Relaxed structures from a DFT study of gaseous SnCl2(thf); name: dichloro(tetrahydrofuran)tin

They can include metastable forms and fragments. An ion may have rearranged or come apart. Learned potentials proposed many of the starting structures.

The neutral form of SnCl2(thf) (4 C, 2 Cl, 8 H, 1 O and 1 Sn atoms, singlet), relaxed in ωB97X-D3(BJ):
16
pbc="F F F"
Sn -2.507 -1.551 0.322
Cl -0.986 -2.606 -1.213
Cl -3.584 -0.122 -1.252
C 1.484 -0.166 0.312
C 1.021 1.117 -0.384
C -0.465 0.86 -0.58
O -0.855 0.048 0.571
C 0.327 -0.447 1.258
H 1.576 -0.986 -0.417
H 2.439 -0.057 0.845
H 1.532 1.298 -1.341
H 1.185 1.992 0.265
H -0.669 0.277 -1.49
H -1.096 1.758 -0.576
H 0.415 0.103 2.209
H 0.184 -1.518 1.471

The cation of SnCl2(thf) (4 C, 2 Cl, 8 H, 1 O and 1 Sn atoms, charge +1, doublet), relaxed in ωB97X-D3(BJ):
16
pbc="F F F"
Sn -2.623 -1.121 0.412
Cl -3.834 0.701 -0.241
Cl -2.414 -1.398 2.668
C 1.667 -0.196 0.026
C 1.068 1.006 -0.713
C -0.321 0.523 -1.09
O -0.683 -0.38 0.034
C 0.507 -0.698 0.866
H 2.526 0.075 0.656
H 1.994 -0.97 -0.684
H 1.646 1.291 -1.603
H 1.003 1.883 -0.05
H -1.089 1.305 -1.137
H -0.332 -0.086 -2.006
H 0.501 -1.781 1.049
H 0.384 -0.154 1.813

The anion of SnCl2(thf) (4 C, 2 Cl, 8 H, 1 O and 1 Sn atoms, charge -1, doublet), relaxed in ωB97X-D3(BJ):
16
pbc="F F F"
Sn -2.695 -1.877 -2.171
Cl -0.512 -2.649 -1.263
Cl -1.817 0.17 -3.264
C 1.398 -0.126 0.525
C 0.627 0.765 -0.477
C -0.703 1.041 0.241
O -0.432 0.862 1.635
C 0.408 -0.286 1.688
H 1.662 -1.1 0.088
H 2.323 0.368 0.867
H 0.452 0.263 -1.438
H 1.17 1.704 -0.67
H -1.474 0.321 -0.089
H -1.09 2.06 0.097
H 0.881 -0.315 2.683
H -0.197 -1.202 1.548

The neutral form of SnCl(thf) (4 C, 1 Cl, 8 H, 1 O and 1 Sn atoms, doublet), relaxed in ωB97X-D3(BJ):
15
pbc="F F F"
Sn -2.005 1.634 -1.852
Cl 0.295 2.356 -2.081
C 0.676 -1.233 0.29
C 0.881 0.149 0.916
C -0.527 0.725 0.895
O -1.162 0.136 -0.274
C -0.336 -0.936 -0.807
H 0.256 -1.937 1.026
H 1.602 -1.669 -0.113
H 1.542 0.761 0.284
H 1.299 0.11 1.932
H -0.554 1.818 0.784
H -1.119 0.429 1.777
H -1.002 -1.775 -1.055
H 0.153 -0.568 -1.723

The cation of SnCl(thf) (4 C, 1 Cl, 8 H, 1 O and 1 Sn atoms, charge +1, singlet), relaxed in ωB97X-D3(BJ):
15
pbc="F F F"
Sn -1.986 1.246 -2.124
Cl -2.056 3.196 -0.912
C 0.438 -1.38 0.477
C 1.014 -0.053 0.978
C -0.009 0.971 0.514
O -0.571 0.377 -0.726
C -0.089 -1.01 -0.897
H -0.382 -1.726 1.125
H 1.189 -2.181 0.418
H 1.994 0.145 0.519
H 1.139 -0.025 2.07
H 0.404 1.952 0.252
H -0.848 1.096 1.213
H -0.937 -1.617 -1.244
H 0.701 -0.992 -1.662

The anion of SnCl(thf) (4 C, 1 Cl, 8 H, 1 O and 1 Sn atoms, charge -1, triplet), relaxed in ωB97X-D3(BJ):
15
pbc="F F F"
Sn 2.486 2.246 -2.37
Cl -0.022 2.078 -2.181
C 0.6 -0.906 -0.174
C 0.607 0.214 0.892
C -0.885 0.472 1.148
O -1.555 -0.735 0.781
C -0.895 -1.164 -0.41
H 1.1 -1.813 0.203
H 1.107 -0.588 -1.096
H 1.117 1.117 0.524
H 1.112 -0.119 1.813
H -1.24 1.305 0.513
H -1.131 0.686 2.2
H -1.15 -2.224 -0.571
H -1.251 -0.568 -1.271
